Relaxed crystal structures

Hg2Ge2As3P (C2), relaxed in r2SCAN+rVV10:
{"group": "C2", "cell": {"a": 12.597, "b": 5.904, "c": 5.866, "beta": 117.13}, "sites": [["Hg", "4c", 0.1197, 0, 0.8523], ["Ge", "4c", 0.1238, 0.5125, 0.3762], ["As", "2a", 0, 0.2838, 0], ["As", "4c", 0.2516, 0.2648, 0.7274], ["P", "2b", 0, 0.7226, 0.5]]}

ZnInGeAs3 (Cm), relaxed in r2SCAN+rVV10:
{"group": "Cm", "cell": {"a": 13.531, "b": 4.082, "c": 5.804, "beta": 115.29}, "sites": [["Zn", "2a", 0, 0, 0], ["In", "2a", 0.3321, 0, 0.3172], ["Ge", "2a", 0.662, 0, 0.6373], ["As", "2a", 0.1545, 0, 0.8793], ["As", "2a", 0.5065, 0, 0.229], ["As", "2a", 0.8328, 0, 0.5982]]}

LiGe2As3 (Cc), relaxed in r2SCAN+rVV10:
{"group": "Cc", "cell": {"a": 6.871, "b": 12.193, "c": 6.805, "beta": 108.11}, "sites": [["Li", "4a", 0, 0.0736, 0], ["Ge", "4a", 0.0021, 0.2575, 0.4934], ["Ge", "4a", 0.0274, 0.4141, -0.0038], ["As", "4a", 0.3804, 0.0754, 0.1171], ["As", "4a", 0.3842, 0.2508, 0.6108], ["As", "4a", 0.3895, 0.4026, 0.1268]]}

TaGeAs (P4/nmm), relaxed in r2SCAN+rVV10:
{"group": "P4/nmm", "origin": 2, "cell": {"a": 3.576, "c": 7.87}, "sites": [["Ta", "2c", 0.25, 0.25, 0.2622], ["Ge", "2a", 0.75, 0.25, 0], ["As", "2c", 0.25, 0.25, 0.6099]]}

ZnInGeAs3 (I-42d), relaxed in r2SCAN+rVV10:
{"group": "I-42d", "cell": {"a": 5.784, "c": 34.649}, "sites": [["In", "4a", 0, 0, 0], ["In", "4b", 0, 0, 0.5], ["Zn", "8c", 0, 0, 0.165], ["Ge", "8c", 0, 0, 0.336], ["As", "8d", 0.2468, 0.25, 0.125], ["As", "16e", 0.2512, 0.7546, 0.0466]]}
